Relaxed surfaces of NbLiN4Al2 (P21)

Miller indices refer to the conventional cell with roughly a = 6.4 Å, b = 5.0 Å, c = 22.7 Å, beta = 90.1°. A slab's termination, or an adsorbate's site, needn't be the most stable one. Unless it was free, the lattice is the bulk crystal's, which may come from another functional.

A (100) slab (32 Al, 16 Li, 64 N and 16 Nb atoms), relaxed in r2SCAN:
128
Lattice="5.0014 0 0 0 22.6716 0 0 0 29.2069" pbc="T T F"
N 3.115 6.592 7.311
N 0.607 8.38 7.497
Al 4.885 6.768 7.613
Al 2.364 8.224 7.671
N 0.772 22.118 8.442
Nb 2.549 22.034 8.583
Li 0.005 3.586 8.801
N 2.997 3.603 8.756
Nb 2.498 5.433 8.818
N 0.54 5.595 8.869
N 3.008 20.221 8.906
Li 0.073 20.303 8.904
N 3.096 9.214 9.043
Al 0.003 9.267 9.035
N 0.603 10.966 9.221
Al 2.355 10.87 9.389
N 3 0.56 10.093
Li 0.133 0.408 10.223
Nb 2.532 2.416 10.265
N 0.607 2.557 10.399
N 3.091 6.447 10.372
Nb 2.535 19.15 10.504
Al 4.981 6.397 10.581
N 0.561 8.205 10.598
Al 2.462 8.203 10.631
N 0.574 19.291 10.609
Al 0.006 11.909 10.681
N 3.101 11.872 10.725
N 2.965 17.348 10.75
Li 4.98 17.306 10.696
N 0.603 13.626 10.852
Al 2.361 13.544 11.023
N 3.106 3.303 11.898
Nb 0.033 3.451 12.034
Li 2.594 22.195 11.988
N 0.417 5.408 12.101
Li 2.541 5.366 12.094
N 3.1 20.173 12.088
N 3.07 9.109 12.164
Al 4.987 9.117 12.18
Al 2.488 16.39 12.249
Nb 0.014 20.233 12.194
N 0.48 22.15 12.172
N 0.567 10.912 12.271
Al 2.466 10.908 12.306
Al 4.988 14.54 12.313
N 3.088 14.565 12.346
N 0.601 16.305 12.377
N 0.501 2.433 13.572
Nb 0.047 0.521 13.719
Li 2.583 2.445 13.721
N 3.103 6.408 13.748
Al 4.986 6.362 13.689
N 0.574 8.178 13.708
Al 2.478 8.177 13.738
N 3.067 11.839 13.829
Al 4.983 11.823 13.829
N 0.483 19.203 13.788
N 3.12 0.416 13.855
N 0.565 13.619 13.922
Al 2.472 13.661 13.925
N 3.07 17.162 13.916
Nb 0.001 17.327 13.897
Li 2.572 19.252 13.862
Li 0.071 3.461 15.345
Nb 2.502 5.386 15.31
N 0.569 5.551 15.291
N 3.066 9.093 15.285
Al 4.972 9.051 15.281
N 2.983 3.509 15.419
N 0.566 10.874 15.378
Al 2.483 10.89 15.378
N 0.619 22.297 15.352
N 3.074 14.535 15.499
Al 4.979 14.536 15.469
N 0.603 16.304 15.459
Al 2.486 16.351 15.518
Li 0.083 20.268 15.486
Nb 2.547 22.192 15.488
N 3.001 20.28 15.635
N 3.102 6.408 16.83
N 0.588 8.148 16.861
Al 2.487 8.173 16.894
N 3.067 11.801 16.936
Al 4.967 11.805 16.901
N 2.981 0.563 17.035
Nb 2.515 2.48 17.013
Al 4.989 6.322 16.958
N 0.569 13.604 17.043
Al 2.487 13.596 17.027
N 0.599 2.54 17.119
Li 0.04 17.347 17.113
N 2.918 17.304 17.106
Li 0.093 0.518 17.219
Nb 2.534 19.261 17.173
N 0.605 19.41 17.309
Al 4.862 9.169 18.184
N 3.104 9.087 18.355
N 0.464 5.364 18.457
Li 2.479 5.407 18.51
N 0.6 10.841 18.482
Al 2.507 10.803 18.526
N 3.075 3.422 18.598
N 3.062 14.507 18.609
Al 4.963 14.51 18.576
Al 2.48 16.316 18.626
Nb 0.035 3.563 18.703
N 0.59 16.266 18.835
N 3.108 20.156 18.808
Nb 0.031 20.297 18.942
Li 2.634 22.305 18.984
N 0.5 22.152 19.114
Al 4.856 11.843 19.818
N 3.104 11.747 19.986
Al 2.503 13.446 20.172
N 0.595 13.499 20.164
Li 2.574 2.409 20.303
N 0.507 2.492 20.301
N 3.041 17.118 20.338
Nb 4.999 17.28 20.389
Li 2.505 19.126 20.406
N 0.496 19.11 20.451
Nb 0.048 0.679 20.624
N 3.273 0.595 20.765
Al 4.864 14.488 21.535
Al 2.385 15.945 21.594
N 3.108 14.333 21.71
N 0.614 16.12 21.896

A (101) slab (32 Al, 16 Li, 64 N and 16 Nb atoms), relaxed in r2SCAN:
128
Lattice="5.0014 0 0 0 23.579 0 0 0 26.9593" pbc="T T F"
N 0.68 18.93 7.115
Nb 2.59 18.772 7.177
N 0.605 7.749 7.534
Al 2.362 7.646 7.753
N 3.118 5.989 7.887
Li 0.05 17.17 8.023
N 0.537 22.131 7.99
Al 4.894 6.224 8.111
N 2.955 17.254 8.11
Li 2.531 22.197 8.051
N 3.116 20.238 8.251
N 0.599 10.728 8.429
Nb 0.108 20.375 8.411
Al 2.35 10.673 8.625
N 0.489 1.809 8.706
Al 0.001 9.04 8.747
Li 2.484 1.932 8.848
N 3.094 8.999 8.778
Nb 0.071 0.143 9.199
N 0.595 13.742 9.218
N 3.071 0.025 9.382
Al 2.35 13.693 9.429
Al 0.001 12.042 9.559
N 3.096 12.019 9.621
Nb 2.496 5.33 9.669
N 0.554 5.52 9.67
Al 2.475 16.761 9.831
N 0.594 16.73 9.902
Li 0.058 3.296 9.97
N 2.968 3.557 10.147
N 0.488 19.89 10.266
Al 4.984 15.024 10.37
N 3.085 15.055 10.395
Li 2.588 19.998 10.404
N 0.563 8.505 10.556
Al 2.463 8.492 10.592
N 3.096 6.754 10.867
Nb 0.001 18.174 11.039
Al 4.987 6.758 11.062
N 3.071 18.015 11.121
N 0.629 23.318 11.086
Nb 2.523 23.256 11.185
N 0.566 11.566 11.374
Al 2.465 11.557 11.415
Li 0.083 21.421 11.674
N 3.071 9.805 11.808
Al 4.989 9.817 11.806
N 2.989 21.426 11.82
Nb 2.531 2.96 11.978
N 0.6 3.108 12.07
N 0.565 14.627 12.166
Al 2.469 14.657 12.174
N 2.998 1.155 12.395
Li 0.089 1.089 12.547
N 3.067 12.895 12.6
Al 4.982 12.883 12.601
Li 2.537 6.248 12.816
N 0.436 6.309 12.815
N 0.609 17.639 12.82
Al 2.49 17.698 12.905
N 3.098 4.288 13.275
Nb 0.034 4.428 13.36
N 3.076 15.954 13.406
Al 4.98 15.961 13.378
N 0.575 9.385 13.553
Al 2.479 9.378 13.581
Nb 2.534 20.91 13.599
N 0.597 21.051 13.685
Al 4.991 7.641 14.054
N 3.11 7.7 14.139
N 2.936 19.03 14.144
Li 0.036 19.091 14.143
Li 2.59 0.671 14.412
N 0.566 12.444 14.359
Al 2.481 12.456 14.359
N 0.498 0.605 14.564
N 3.066 10.712 14.793
Al 4.97 10.682 14.785
N 3.1 22.231 14.889
Nb 0.03 22.379 14.982
N 0.488 3.912 15.14
N 0.57 15.534 15.152
Al 2.488 15.522 15.153
Li 2.583 3.918 15.286
Al 4.966 13.781 15.545
N 3.066 13.773 15.586
Nb 0.023 2.083 15.774
N 0.571 7.324 15.838
N 3.129 2.021 15.873
Nb 2.502 7.165 15.92
Al 2.486 18.581 15.897
N 0.595 18.585 16.093
N 3.064 16.834 16.403
Al 4.963 16.847 16.368
Li 0.088 5.341 16.555
N 0.585 10.284 16.565
Al 2.483 10.315 16.589
N 2.989 5.449 16.693
N 0.467 21.782 16.812
Li 2.559 22.043 16.99
N 3.095 8.609 17.057
Al 4.976 8.578 17.128
N 0.596 13.32 17.338
N 3.055 19.819 17.289
Nb 4.997 20.009 17.29
Al 2.502 13.297 17.4
Al 4.851 11.646 17.531
N 0.57 1.735 17.578
N 3.096 11.597 17.741
Nb 2.572 1.617 17.76
Li 4.984 23.407 18.111
N 0.593 16.34 18.182
Al 2.502 16.299 18.212
Al 4.85 14.666 18.334
N 2.99 23.53 18.253
Nb 2.609 4.964 18.548
N 3.099 14.611 18.53
N 0.616 5.101 18.708
N 0.454 8.085 18.85
Al 2.393 19.115 18.849
Li 0.03 3.142 18.908
Li 2.551 8.169 18.936
N 3.037 3.208 18.969
N 0.618 19.35 19.072
Al 4.862 17.693 19.206
N 3.106 17.59 19.425
N 3.181 6.409 19.844
Nb 0.089 6.567 19.782

A (001) slab (16 Al, 8 Li, 32 N and 8 Nb atoms), relaxed in r2SCAN with the first 32 atoms held:
64
Lattice="5.0014 0 0 0 6.4056 0 0 0 35.5916" pbc="T T F"
Li 0.033 2.369 13.445
Nb 0.008 5.576 13.433
N 2.931 2.35 13.456
N 3.072 5.571 13.588
N 0.607 0.701 14.445
Al 2.492 0.787 14.412
Al 2.491 3.937 14.398
N 0.603 4.047 14.447
N 3.074 0.775 16.213
Al 4.983 0.767 16.218
N 3.072 3.954 16.205
Al 4.982 3.968 16.218
N 0.572 2.367 17.071
Al 2.482 2.366 17.08
N 0.567 5.57 17.088
Al 2.477 5.566 17.066
N 3.07 2.367 18.878
Al 4.982 2.365 18.873
N 3.068 5.566 18.871
Al 4.98 5.57 18.878
N 0.567 0.767 19.74
Al 2.48 0.763 19.733
N 0.569 3.966 19.733
Al 2.481 3.968 19.738
N 3.067 0.763 21.523
Al 4.978 0.767 21.545
N 3.073 3.966 21.54
Al 4.983 3.966 21.531
N 0.572 2.379 22.406
Al 2.481 2.365 22.393
N 0.573 5.558 22.398
Al 2.482 5.566 22.393
N 3.184 5.564 7.346
Nb 0.05 5.48 7.398
N 2.964 2.233 7.578
Li 4.919 2.348 7.714
N 0.53 0.597 8.342
Nb 2.598 0.754 8.462
Li 2.59 3.918 8.455
N 0.497 4.062 8.535
N 3.003 0.88 10.431
Li 0.054 0.792 10.451
Nb 0.026 4.067 10.471
N 3.101 3.966 10.562
N 0.582 2.493 11.389
Nb 2.54 2.372 11.503
N 0.513 5.575 11.544
Li 2.563 5.65 11.521
N 3.107 2.284 24.16
Al 4.997 2.403 24.21
Al 0.006 5.534 24.218
N 3.108 5.64 24.172
N 0.585 0.773 25.018
N 0.428 3.97 25.149
Nb 2.512 0.761 25.169
Li 2.53 3.954 25.166
Li 0.092 0.64 27.14
N 3.005 0.746 27.09
Nb 0.102 3.861 27.139
N 3.034 3.701 27.279
Li 2.422 5.448 27.911
N 0.472 5.363 27.978
Nb 2.553 2.179 28.218
N 0.687 2.27 28.273
